Relaxed surfaces of SrCu (P63/mmc)

Miller indices refer to the conventional cell with roughly a = 4.3 Å, c = 15.8 Å. A slab's termination, or an adsorbate's site, needn't be the most stable one. Unless it was free, the lattice is the bulk crystal's, which may come from another functional.

A (0001) slab with H added as an adsorbate (Cu12HSr12), relaxed in RPBE with the first 15 atoms held:
25
Lattice="0 7.4342 0 -6.4382 3.7171 0 0 0 27.0391" pbc="T T F"
Sr -4.292 2.478 6.236
Sr 0 2.478 6.236
Sr -2.146 6.195 6.236
Cu 0 0 8.241
Cu -2.146 1.239 8.245
Cu -2.146 3.717 8.241
Cu -4.292 4.956 8.245
Cu 0 4.956 8.245
Cu -4.292 7.434 8.241
Sr -4.292 2.478 10.34
Sr 0 2.478 10.34
Sr -2.146 6.195 10.34
Sr -2.146 1.239 14.199
Sr -4.292 4.956 14.199
Sr 0 4.956 14.199
Cu 0 2.478 16.135
Cu -4.292 2.478 16.343
Cu -2.17 3.731 16.283
Cu -2.146 6.195 16.343
Cu -4.268 7.448 16.283
Cu 0 7.406 16.283
Sr -2.004 1.321 18.359
Sr 0 4.792 18.359
Sr -4.434 5.038 18.359
H 0 2.478 19.394

A (0001) slab with H added as an adsorbate (Cu12HSr12), relaxed in RPBE with the first 15 atoms held:
25
Lattice="0 7.4342 0 -6.4382 3.7171 0 0 0 27.0391" pbc="T T F"
Sr -4.292 2.478 6.236
Sr 0 2.478 6.236
Sr -2.146 6.195 6.236
Cu 0 0 8.241
Cu -2.146 1.239 8.245
Cu -2.146 3.717 8.241
Cu -4.292 4.956 8.245
Cu 0 4.956 8.245
Cu -4.292 7.434 8.241
Sr -4.292 2.478 10.34
Sr 0 2.478 10.34
Sr -2.146 6.195 10.34
Sr -2.146 1.239 14.199
Sr -4.292 4.956 14.199
Sr 0 4.956 14.199
Cu -0.02 0.012 16.253
Cu 0 2.478 16.262
Cu -2.126 3.729 16.253
Cu -2.146 6.195 16.262
Cu -4.292 7.411 16.253
Cu -4.292 2.478 16.473
Sr -2.154 1.244 18.305
H -4.292 2.478 18.319
Sr -4.292 4.947 18.305
Sr -6.43 8.678 18.305
